Relaxed structures from a DFT study of benzotriazole adsorbed on TiN(111), with a full layer of NH in the places of the next N

They can include metastable forms and reference structures, such as a clean host or a free molecule. Learned potentials proposed many of the starting structures, and made any amorphous part.

A slab (C6H17N51O12Ti48), relaxed in r2SCAN+rVV10 with the first 48 atoms held:
134
Lattice="10.3475 0 0 -5.1737 8.9612 0 0 0 31" pbc="T T F"
O 1.725 0 5
O 6.898 0 5
O -0.862 1.494 5
O 4.311 1.494 5
O 1.725 2.987 5
O 6.898 2.987 5
O -0.862 4.481 5
O 4.311 4.481 5
O -3.449 5.974 5
O 1.725 5.974 5
O -0.862 7.468 5
O 4.311 7.468 5
Ti 3.449 0 5.95
Ti 8.623 0 5.95
Ti 0.862 1.494 5.95
Ti 6.036 1.494 5.95
Ti -1.725 2.987 5.95
Ti 3.449 2.987 5.95
Ti 0.862 4.481 5.95
Ti 6.036 4.481 5.95
Ti -1.725 5.974 5.95
Ti 3.449 5.974 5.95
Ti -4.311 7.468 5.95
Ti 0.862 7.468 5.95
N 0 0 7.17
N 5.174 0 7.17
N 2.587 1.494 7.17
N 7.761 1.494 7.17
N 0 2.987 7.17
N 5.174 2.987 7.17
N -2.587 4.481 7.17
N 2.587 4.481 7.17
N 0 5.974 7.17
N 5.174 5.974 7.17
N -2.587 7.468 7.17
N 2.587 7.468 7.17
Ti 1.725 0 8.389
Ti 6.898 0 8.389
Ti -0.862 1.494 8.389
Ti 4.311 1.494 8.389
Ti 1.725 2.987 8.389
Ti 6.898 2.987 8.389
Ti -0.862 4.481 8.389
Ti 4.311 4.481 8.389
Ti -3.449 5.974 8.389
Ti 1.725 5.974 8.389
Ti -0.862 7.468 8.389
Ti 4.311 7.468 8.389
N 3.448 0 9.613
N 8.624 0 9.61
N 0.863 1.493 9.611
N 6.035 1.493 9.611
N -1.725 2.987 9.609
N 3.449 2.986 9.611
N 0.862 4.481 9.607
N 6.036 4.481 9.61
N -1.726 5.975 9.612
N 3.451 5.975 9.61
N -4.31 7.468 9.613
N 0.862 7.469 9.61
Ti 0.004 0 10.841
Ti 5.176 0 10.837
Ti 2.588 1.489 10.842
Ti 7.762 1.494 10.83
Ti -0.003 2.995 10.83
Ti 5.173 2.988 10.834
Ti 2.585 4.482 10.826
Ti 7.759 4.479 10.833
Ti 0.005 5.973 10.83
Ti 5.175 5.97 10.838
Ti -2.588 7.471 10.847
Ti 2.585 7.47 10.829
N 6.896 0 12.049
N -0.864 1.496 12.046
N 1.722 2.989 12.043
N -0.861 4.48 12.048
N 4.312 4.481 12.048
N 1.723 5.974 12.049
N 4.313 7.466 12.049
N 4.312 1.491 12.054
N 6.898 2.988 12.052
N 6.894 5.973 12.055
N -0.861 7.473 12.052
N -3.447 8.959 12.07
Ti 3.447 0.018 13.315
Ti 0.862 1.493 13.279
Ti 6.034 1.502 13.285
Ti -1.715 2.98 13.284
Ti 3.459 3.004 13.263
Ti 0.866 4.476 13.287
Ti 6.047 4.49 13.3
Ti -1.715 5.966 13.256
Ti 3.446 5.979 13.276
Ti -4.311 7.473 13.31
Ti 0.853 7.469 13.289
Ti 3.436 8.96 13.271
N 10.329 0.001 14.344
N 5.175 0.001 14.366
N 2.586 1.506 14.362
N 7.762 1.492 14.353
N 0.003 2.984 14.36
N 5.174 2.992 14.355
N -2.582 4.485 14.356
N 2.587 4.477 14.353
N -0.005 5.973 14.354
N 5.167 5.974 14.358
N -2.584 7.47 14.373
N 2.584 7.467 14.352
H 10.198 0.029 15.348
H 2.574 1.787 15.339
H -2.389 7.185 15.326
H 5.195 0 15.38
H 7.762 1.478 15.368
H 0.045 2.937 15.374
H 5.149 2.978 15.369
H -2.527 4.404 15.366
H 2.577 4.47 15.368
H 0.016 5.929 15.368
H 5.086 5.97 15.369
H 2.58 7.453 15.366
H -3.12 8.899 15.908
H 6.73 6.062 16.793
N 1.684 0.019 16.859
N 1.42 1.248 17.359
C 6.269 6.625 17.597
C -4.03 8.02 17.651
N 0.756 1.129 18.463
H 5.524 4.915 18.629
C 5.593 5.996 18.626
C -4.623 8.751 18.697
C 4.993 6.719 19.677
C 5.052 8.097 19.733
H 4.478 6.172 20.457
H 4.598 8.658 20.539

A slab (C6H17N51O12Ti48), relaxed in r2SCAN+rVV10 with the first 48 atoms held:
134
Lattice="10.3475 0 0 -5.1737 8.9612 0 0 0 31" pbc="T T F"
O 1.725 0 5
O 6.898 0 5
O -0.862 1.494 5
O 4.311 1.494 5
O 1.725 2.987 5
O 6.898 2.987 5
O -0.862 4.481 5
O 4.311 4.481 5
O -3.449 5.974 5
O 1.725 5.974 5
O -0.862 7.468 5
O 4.311 7.468 5
Ti 3.449 0 5.95
Ti 8.623 0 5.95
Ti 0.862 1.494 5.95
Ti 6.036 1.494 5.95
Ti -1.725 2.987 5.95
Ti 3.449 2.987 5.95
Ti 0.862 4.481 5.95
Ti 6.036 4.481 5.95
Ti -1.725 5.974 5.95
Ti 3.449 5.974 5.95
Ti -4.311 7.468 5.95
Ti 0.862 7.468 5.95
N 0 0 7.17
N 5.174 0 7.17
N 2.587 1.494 7.17
N 7.761 1.494 7.17
N 0 2.987 7.17
N 5.174 2.987 7.17
N -2.587 4.481 7.17
N 2.587 4.481 7.17
N 0 5.974 7.17
N 5.174 5.974 7.17
N -2.587 7.468 7.17
N 2.587 7.468 7.17
Ti 1.725 0 8.389
Ti 6.898 0 8.389
Ti -0.862 1.494 8.389
Ti 4.311 1.494 8.389
Ti 1.725 2.987 8.389
Ti 6.898 2.987 8.389
Ti -0.862 4.481 8.389
Ti 4.311 4.481 8.389
Ti -3.449 5.974 8.389
Ti 1.725 5.974 8.389
Ti -0.862 7.468 8.389
Ti 4.311 7.468 8.389
N 3.449 0.002 9.61
N 8.623 0 9.612
N 0.862 1.494 9.613
N 6.037 1.494 9.609
N -1.723 2.986 9.612
N 3.449 2.988 9.611
N 0.862 4.479 9.612
N 6.037 4.481 9.609
N -1.724 5.974 9.608
N 3.449 5.974 9.61
N -4.312 7.469 9.611
N 0.862 7.468 9.609
Ti 0.001 0.003 10.842
Ti 5.179 0.003 10.829
Ti 2.585 1.495 10.838
Ti 7.759 1.495 10.837
Ti 0.001 2.986 10.845
Ti 5.178 2.988 10.83
Ti -2.585 4.482 10.832
Ti 2.587 4.481 10.837
Ti -0.001 5.975 10.831
Ti 5.171 5.974 10.831
Ti -2.586 7.469 10.829
Ti 2.584 7.465 10.834
N 4.314 1.495 12.045
N 4.312 4.482 12.049
N -3.449 5.974 12.045
N -0.861 7.468 12.043
N 4.31 7.467 12.049
N 1.722 0.004 12.055
N 6.896 0.001 12.051
N -0.859 1.495 12.06
N 1.722 2.985 12.06
N 6.898 2.987 12.052
N -0.862 4.481 12.052
N 1.725 5.975 12.052
Ti 8.621 0.008 13.279
Ti 0.872 1.5 13.325
Ti 6.027 1.493 13.291
Ti 3.45 2.998 13.276
Ti 8.62 2.989 13.287
Ti 0.868 4.493 13.286
Ti 6.037 4.48 13.28
Ti -1.72 5.969 13.276
Ti 3.457 5.987 13.29
Ti -4.301 7.467 13.279
Ti 0.861 7.475 13.281
Ti -1.724 8.959 13.268
N 5.179 5.976 14.348
N -2.584 7.466 14.339
N 5.166 0 14.357
N 2.595 1.498 14.354
N 7.756 1.494 14.357
N -0.001 2.993 14.368
N 5.17 2.987 14.357
N -2.587 4.482 14.356
N 2.591 4.489 14.355
N -0.003 5.979 14.358
N 2.59 7.472 14.357
N 5.171 8.958 14.354
H 2.79 1.45 15.349
H -2.524 7.416 15.349
H 7.718 1.483 15.37
H 5.162 2.976 15.372
H -0.048 3.065 15.379
H 2.598 4.471 15.37
H 7.719 4.51 15.37
H -0.029 6.014 15.372
H 5.196 5.954 15.362
H 2.541 7.453 15.37
H 5.106 8.818 15.354
H -0.064 8.927 15.371
H 1.09 1.102 17.023
N 1.593 0.292 17.354
N 2.95 0.332 17.37
H 4.143 7.969 17.483
C 5.055 7.399 17.616
C -4.03 7.989 17.563
N -1.774 8.107 17.613
C -2.845 7.251 17.74
C 5.029 6.032 17.838
H 4.073 5.523 17.88
C 6.208 5.279 18.003
C -2.891 5.872 17.963
H -1.98 5.302 18.095
H 6.126 4.212 18.168

A slab (C6H17N51O12Ti48), relaxed in r2SCAN+rVV10 with the first 48 atoms held:
134
Lattice="10.3475 0 0 -5.1737 8.9612 0 0 0 31" pbc="T T F"
O 1.725 0 5
O 6.898 0 5
O -0.862 1.494 5
O 4.311 1.494 5
O 1.725 2.987 5
O 6.898 2.987 5
O -0.862 4.481 5
O 4.311 4.481 5
O -3.449 5.974 5
O 1.725 5.974 5
O -0.862 7.468 5
O 4.311 7.468 5
Ti 3.449 0 5.95
Ti 8.623 0 5.95
Ti 0.862 1.494 5.95
Ti 6.036 1.494 5.95
Ti -1.725 2.987 5.95
Ti 3.449 2.987 5.95
Ti 0.862 4.481 5.95
Ti 6.036 4.481 5.95
Ti -1.725 5.974 5.95
Ti 3.449 5.974 5.95
Ti -4.311 7.468 5.95
Ti 0.862 7.468 5.95
N 0 0 7.17
N 5.174 0 7.17
N 2.587 1.494 7.17
N 7.761 1.494 7.17
N 0 2.987 7.17
N 5.174 2.987 7.17
N -2.587 4.481 7.17
N 2.587 4.481 7.17
N 0 5.974 7.17
N 5.174 5.974 7.17
N -2.587 7.468 7.17
N 2.587 7.468 7.17
Ti 1.725 0 8.389
Ti 6.898 0 8.389
Ti -0.862 1.494 8.389
Ti 4.311 1.494 8.389
Ti 1.725 2.987 8.389
Ti 6.898 2.987 8.389
Ti -0.862 4.481 8.389
Ti 4.311 4.481 8.389
Ti -3.449 5.974 8.389
Ti 1.725 5.974 8.389
Ti -0.862 7.468 8.389
Ti 4.311 7.468 8.389
N 3.45 0.001 9.611
N 8.622 0 9.61
N 0.863 1.494 9.61
N 6.036 1.494 9.613
N -1.725 2.986 9.61
N 3.45 2.987 9.611
N 0.863 4.481 9.609
N 6.036 4.48 9.611
N -1.724 5.974 9.61
N 3.449 5.975 9.611
N -4.311 7.468 9.609
N 0.862 7.469 9.612
Ti 0 0 10.831
Ti 5.173 0.002 10.841
Ti 2.59 1.494 10.836
Ti 7.762 1.494 10.837
Ti 0 2.989 10.83
Ti 5.174 2.988 10.841
Ti 2.587 4.485 10.834
Ti 7.761 4.478 10.832
Ti 0.003 5.973 10.833
Ti 5.174 5.975 10.832
Ti -2.586 7.468 10.833
Ti 2.588 7.47 10.836
N 1.727 -0.001 12.048
N -0.864 1.494 12.048
N 1.725 2.99 12.046
N -0.861 4.479 12.049
N -3.45 5.974 12.045
N 6.9 0.001 12.055
N 4.312 1.493 12.06
N 6.9 2.987 12.055
N 4.312 4.482 12.053
N 1.726 5.973 12.053
N -0.862 7.471 12.05
N 4.311 7.468 12.051
Ti 3.448 0.008 13.304
Ti 8.626 0.002 13.288
Ti 0.857 1.495 13.267
Ti 6.042 1.498 13.294
Ti -1.723 2.995 13.289
Ti 3.453 2.987 13.287
Ti 0.864 4.479 13.288
Ti 6.044 4.49 13.283
Ti -1.72 5.981 13.269
Ti 3.454 5.972 13.287
Ti -4.313 7.477 13.282
Ti 0.869 7.464 13.283
N 2.582 1.497 14.347
N 0 5.973 14.348
N -2.587 7.466 14.345
N 0 0.003 14.353
N 7.763 1.494 14.362
N 0.002 2.986 14.357
N 5.177 2.991 14.359
N -2.584 4.488 14.352
N 2.588 4.477 14.359
N 5.178 5.977 14.356
N 2.588 7.467 14.358
N 0.002 8.957 14.361
H 0.026 0.016 15.369
H 2.436 1.54 15.35
H 7.802 1.482 15.375
H 0.019 2.932 15.37
H 5.185 3.037 15.372
H -2.574 4.521 15.366
H 2.567 4.463 15.374
H -0.052 5.949 15.36
H 5.202 5.992 15.37
H -2.615 7.391 15.355
H 2.612 7.458 15.372
H 0.03 8.887 15.373
H 4.058 1.048 17.313
N 3.275 0.445 17.507
N 2.022 0.971 17.483
N 1.166 0.009 17.609
H 0.083 7.26 17.594
C -1.942 8.056 17.626
C -0.978 7.048 17.66
C -3.321 7.784 17.703
H -0.746 4.93 17.794
C -1.452 5.752 17.771
C 6.566 6.469 17.821
H 7.205 4.433 17.939
C -2.83 5.467 17.851
H 5.506 6.257 17.886

A slab (C6H17N51O12Ti48), relaxed in r2SCAN+rVV10 with the first 48 atoms held:
134
Lattice="10.3475 0 0 -5.1737 8.9612 0 0 0 31" pbc="T T F"
O 1.725 0 5
O 6.898 0 5
O -0.862 1.494 5
O 4.311 1.494 5
O 1.725 2.987 5
O 6.898 2.987 5
O -0.862 4.481 5
O 4.311 4.481 5
O -3.449 5.974 5
O 1.725 5.974 5
O -0.862 7.468 5
O 4.311 7.468 5
Ti 3.449 0 5.95
Ti 8.623 0 5.95
Ti 0.862 1.494 5.95
Ti 6.036 1.494 5.95
Ti -1.725 2.987 5.95
Ti 3.449 2.987 5.95
Ti 0.862 4.481 5.95
Ti 6.036 4.481 5.95
Ti -1.725 5.974 5.95
Ti 3.449 5.974 5.95
Ti -4.311 7.468 5.95
Ti 0.862 7.468 5.95
N 0 0 7.17
N 5.174 0 7.17
N 2.587 1.494 7.17
N 7.761 1.494 7.17
N 0 2.987 7.17
N 5.174 2.987 7.17
N -2.587 4.481 7.17
N 2.587 4.481 7.17
N 0 5.974 7.17
N 5.174 5.974 7.17
N -2.587 7.468 7.17
N 2.587 7.468 7.17
Ti 1.725 0 8.389
Ti 6.898 0 8.389
Ti -0.862 1.494 8.389
Ti 4.311 1.494 8.389
Ti 1.725 2.987 8.389
Ti 6.898 2.987 8.389
Ti -0.862 4.481 8.389
Ti 4.311 4.481 8.389
Ti -3.449 5.974 8.389
Ti 1.725 5.974 8.389
Ti -0.862 7.468 8.389
Ti 4.311 7.468 8.389
N 3.449 0.001 9.611
N 8.623 0 9.611
N 0.862 1.494 9.611
N 6.036 1.494 9.61
N -1.724 2.987 9.611
N 3.449 2.989 9.61
N 0.861 4.481 9.612
N 6.037 4.481 9.61
N -1.724 5.974 9.611
N 3.448 5.975 9.611
N -4.311 7.468 9.61
N 0.862 7.467 9.612
Ti 0 0.001 10.833
Ti 5.175 0.003 10.835
Ti 2.587 1.499 10.833
Ti 7.76 1.492 10.835
Ti -0.001 2.988 10.839
Ti 5.172 2.986 10.83
Ti -2.585 4.482 10.835
Ti 2.586 4.481 10.835
Ti -0.001 5.974 10.84
Ti 5.174 5.976 10.831
Ti -2.586 7.468 10.833
Ti 2.586 7.467 10.837
N 1.723 0 12.046
N 6.898 2.986 12.046
N 4.309 4.48 12.047
N -3.448 5.976 12.049
N 6.898 0.002 12.054
N -0.863 1.493 12.052
N 4.312 1.496 12.05
N 1.725 2.988 12.054
N -0.863 4.482 12.058
N 1.724 5.974 12.054
N -0.863 7.466 12.052
N 4.311 7.468 12.051
Ti 3.451 0.002 13.272
Ti 8.626 0.009 13.29
Ti 0.867 1.494 13.283
Ti 6.037 1.502 13.288
Ti -1.721 2.994 13.285
Ti 3.451 2.988 13.29
Ti 0.867 4.484 13.291
Ti 6.033 4.485 13.269
Ti -1.727 5.973 13.302
Ti 3.45 5.98 13.286
Ti 0.865 7.478 13.285
Ti 6.032 7.465 13.285
N 7.756 4.478 14.349
N 5.171 5.973 14.349
N -2.59 7.471 14.346
N 0.002 0 14.351
N 5.171 0.002 14.353
N 2.587 1.489 14.353
N 7.76 1.499 14.359
N 0.002 2.985 14.357
N 5.175 2.991 14.357
N 2.589 4.482 14.36
N 0.001 5.978 14.362
N 2.586 7.47 14.357
H 5.132 0.016 15.367
H 2.586 1.443 15.367
H 7.741 1.505 15.374
H 0 2.942 15.37
H 5.195 3.029 15.372
H 7.638 4.411 15.355
H 2.625 4.474 15.374
H 5.179 5.909 15.364
H 0.026 6.006 15.376
H -2.606 7.52 15.358
H 2.602 7.453 15.372
H -5.132 8.934 15.365
N 7.083 4.912 17.516
H -1.234 5.163 17.509
N -2.117 5.636 17.604
N 6.078 5.725 17.561
C -3.791 7.009 17.668
C -2.384 6.964 17.689
C -4.465 8.232 17.728
H 4.8 8.269 17.715
C 1.482 0.415 17.798
C 2.889 0.358 17.815
H 0.999 1.385 17.836
C -1.6 8.116 17.764
H -0.517 8.077 17.775
H 3.453 1.282 17.867

A slab (C6H17N51O12Ti48), relaxed in rev-vdW-DF2 with the first 48 atoms held:
134
Lattice="10.362 0 0 -5.181 8.9737 0 0 0 31.0434" pbc="T T F"
O 1.727 0 5.007
O 6.908 0 5.007
O -0.863 1.496 5.007
O 4.317 1.496 5.007
O 1.727 2.991 5.007
O 6.908 2.991 5.007
O -0.863 4.487 5.007
O 4.317 4.487 5.007
O -3.454 5.982 5.007
O 1.727 5.982 5.007
O -0.863 7.479 5.007
O 4.317 7.479 5.007
Ti 3.454 0 5.958
Ti 8.635 0 5.958
Ti 0.863 1.496 5.958
Ti 6.045 1.496 5.958
Ti -1.727 2.991 5.958
Ti 3.454 2.991 5.958
Ti 0.863 4.487 5.958
Ti 6.045 4.487 5.958
Ti -1.727 5.982 5.958
Ti 3.454 5.982 5.958
Ti -4.317 7.479 5.958
Ti 0.863 7.479 5.958
N 0 0 7.18
N 5.181 0 7.18
N 2.591 1.496 7.18
N 7.772 1.496 7.18
N 0 2.991 7.18
N 5.181 2.991 7.18
N -2.591 4.487 7.18
N 2.591 4.487 7.18
N 0 5.982 7.18
N 5.181 5.982 7.18
N -2.591 7.479 7.18
N 2.591 7.479 7.18
Ti 1.727 0 8.401
Ti 6.908 0 8.401
Ti -0.863 1.496 8.401
Ti 4.317 1.496 8.401
Ti 1.727 2.991 8.401
Ti 6.908 2.991 8.401
Ti -0.863 4.487 8.401
Ti 4.317 4.487 8.401
Ti -3.454 5.982 8.401
Ti 1.727 5.982 8.401
Ti -0.863 7.479 8.401
Ti 4.317 7.479 8.401
N 3.453 0 9.626
N 8.636 0.001 9.624
N 0.864 1.495 9.625
N 6.044 1.495 9.624
N -1.727 2.992 9.622
N 3.454 2.99 9.623
N 0.863 4.487 9.621
N 6.045 4.488 9.623
N -1.728 5.984 9.625
N 3.456 5.984 9.623
N -4.316 7.479 9.626
N 0.863 7.479 9.623
Ti 7.773 1.497 10.847
Ti -0.003 3 10.846
Ti 5.182 2.993 10.848
Ti 2.589 4.49 10.841
Ti 7.77 4.486 10.848
Ti 0.005 5.983 10.845
Ti 2.589 7.481 10.846
Ti 0.004 0.001 10.858
Ti 5.184 0 10.853
Ti 2.592 1.492 10.857
Ti 5.183 5.98 10.853
Ti -2.591 7.482 10.862
N 6.906 0 12.066
N -0.864 1.498 12.063
N 4.319 1.492 12.069
N 1.725 2.994 12.058
N 6.908 2.993 12.068
N -0.862 4.487 12.064
N 4.319 4.489 12.063
N 1.726 5.984 12.065
N 6.904 5.983 12.07
N -0.863 7.484 12.069
N 4.32 7.477 12.066
N -3.451 8.971 12.086
Ti 3.45 0.017 13.337
Ti 8.622 0 13.288
Ti 0.863 1.496 13.295
Ti 6.042 1.504 13.299
Ti -1.718 2.985 13.3
Ti 3.464 3.008 13.276
Ti 0.869 4.483 13.299
Ti 6.056 4.495 13.312
Ti -1.716 5.973 13.268
Ti 3.452 5.988 13.291
Ti -4.317 7.483 13.326
Ti 0.855 7.479 13.303
N 5.182 0.002 14.392
N 10.346 0.002 14.374
N 2.593 1.512 14.379
N 7.773 1.494 14.38
N 0.005 2.988 14.385
N 5.181 2.997 14.379
N -2.584 4.492 14.381
N 2.592 4.484 14.378
N -0.005 5.982 14.379
N 5.178 5.983 14.386
N -2.59 7.482 14.407
N 2.588 7.478 14.379
H 5.203 0.002 15.416
H 10.227 0.034 15.389
H 7.767 1.485 15.404
H 2.58 1.783 15.369
H 0.041 2.963 15.409
H 5.15 2.981 15.403
H -2.548 4.435 15.403
H 2.584 4.47 15.402
H 0.016 5.941 15.402
H 5.09 5.97 15.405
H -2.405 7.148 15.358
H 2.582 7.465 15.403
H -3.11 8.842 15.955
N 1.767 0.065 16.924
H 6.405 6.164 17.085
N 1.75 1.352 17.365
C -4.004 8.217 17.835
C 6.102 6.84 17.888
N 1.189 1.399 18.539
C 0.809 0.118 18.883
C 5.451 6.378 19.023
H 5.224 5.314 19.111
C 5.338 8.605 20.025
C 5.073 7.246 20.075
H -0.126 0.306 20.834
H 4.566 6.827 20.944

A slab (C6H17N51O12Ti48), relaxed in vdW-DF2 with the first 48 atoms held:
134
Lattice="10.6041 0 0 -5.3021 9.1834 0 0 0 31.7688" pbc="T T F"
O 1.768 0 5.124
O 7.069 0 5.124
O -0.883 1.531 5.124
O 4.418 1.531 5.124
O 1.768 3.061 5.124
O 7.069 3.061 5.124
O -0.883 4.592 5.124
O 4.418 4.592 5.124
O -3.535 6.122 5.124
O 1.768 6.122 5.124
O -0.883 7.653 5.124
O 4.418 7.653 5.124
Ti 3.534 0 6.098
Ti 8.837 0 6.098
Ti 0.883 1.531 6.098
Ti 6.186 1.531 6.098
Ti -1.768 3.061 6.098
Ti 3.534 3.061 6.098
Ti 0.883 4.592 6.098
Ti 6.186 4.592 6.098
Ti -1.768 6.122 6.098
Ti 3.534 6.122 6.098
Ti -4.418 7.653 6.098
Ti 0.883 7.653 6.098
N 0 0 7.348
N 5.302 0 7.348
N 2.651 1.531 7.348
N 7.953 1.531 7.348
N 0 3.061 7.348
N 5.302 3.061 7.348
N -2.651 4.592 7.348
N 2.651 4.592 7.348
N 0 6.122 7.348
N 5.302 6.122 7.348
N -2.651 7.653 7.348
N 2.651 7.653 7.348
Ti 1.768 0 8.597
Ti 7.069 0 8.597
Ti -0.883 1.531 8.597
Ti 4.418 1.531 8.597
Ti 1.768 3.061 8.597
Ti 7.069 3.061 8.597
Ti -0.883 4.592 8.597
Ti 4.418 4.592 8.597
Ti -3.535 6.122 8.597
Ti 1.768 6.122 8.597
Ti -0.883 7.653 8.597
Ti 4.418 7.653 8.597
N 3.535 0 9.849
N 8.836 0.001 9.846
N 0.884 1.531 9.847
N 6.184 1.53 9.848
N -1.768 3.062 9.847
N 3.535 3.062 9.848
N 0.884 4.593 9.847
N 6.186 4.592 9.848
N -1.767 6.122 9.849
N 3.535 6.123 9.847
N -4.417 7.653 9.847
N 0.883 7.653 9.848
Ti 0.002 0.002 11.099
Ti 5.302 0 11.107
Ti 2.652 1.53 11.104
Ti 7.952 1.533 11.1
Ti -0.001 3.066 11.101
Ti 5.302 3.062 11.104
Ti 2.651 4.594 11.101
Ti 7.952 4.592 11.105
Ti 0.001 6.123 11.104
Ti 5.303 6.122 11.103
Ti -2.649 7.654 11.106
Ti 2.651 7.654 11.1
N 1.768 0.001 12.347
N 7.067 0 12.344
N -0.885 1.532 12.341
N 4.418 1.53 12.349
N 1.766 3.062 12.343
N 7.069 3.062 12.348
N -0.884 4.591 12.347
N 4.418 4.592 12.346
N 1.766 6.122 12.347
N 7.069 6.121 12.347
N 4.417 7.651 12.341
N -0.884 7.654 12.351
Ti 3.533 0.009 13.631
Ti 8.832 0.001 13.601
Ti 0.885 1.532 13.611
Ti 6.188 1.537 13.615
Ti -1.762 3.062 13.619
Ti 3.537 3.065 13.611
Ti 0.884 4.589 13.619
Ti 6.189 4.597 13.621
Ti -1.764 6.124 13.612
Ti 3.532 6.124 13.617
Ti -4.42 7.656 13.61
Ti 0.882 7.654 13.618
N 5.303 0.002 14.702
N 10.599 0 14.676
N 2.649 1.535 14.694
N 7.955 1.529 14.691
N 0.001 3.058 14.696
N 5.302 3.063 14.697
N -2.65 4.593 14.698
N 2.65 4.59 14.697
N -0.001 6.121 14.698
N 5.3 6.125 14.694
N -2.655 7.653 14.697
N 2.651 7.655 14.69
H 5.32 0.008 15.722
H 10.558 0.001 15.691
H 7.969 1.507 15.71
H 2.614 1.592 15.712
H 0.019 3.029 15.717
H 5.282 3.055 15.716
H -2.638 4.572 15.717
H 2.639 4.566 15.716
H 0.005 6.095 15.717
H 5.278 6.136 15.713
H -2.672 7.615 15.716
H 2.665 7.663 15.709
N 1.636 1.393 17.955
N 0.387 1.773 18.013
H -2.743 8.717 17.97
N 1.673 0.008 18.067
C 8.784 0.531 18.232
C 10.185 0.649 18.15
H 8.154 1.411 18.214
C -4.896 8.68 18.176
H 5.807 6.503 18.288
C 3.788 7.284 18.347
C 5.176 7.382 18.275
C 2.953 8.432 18.327
H 3.331 6.304 18.415
H 1.88 8.297 18.386
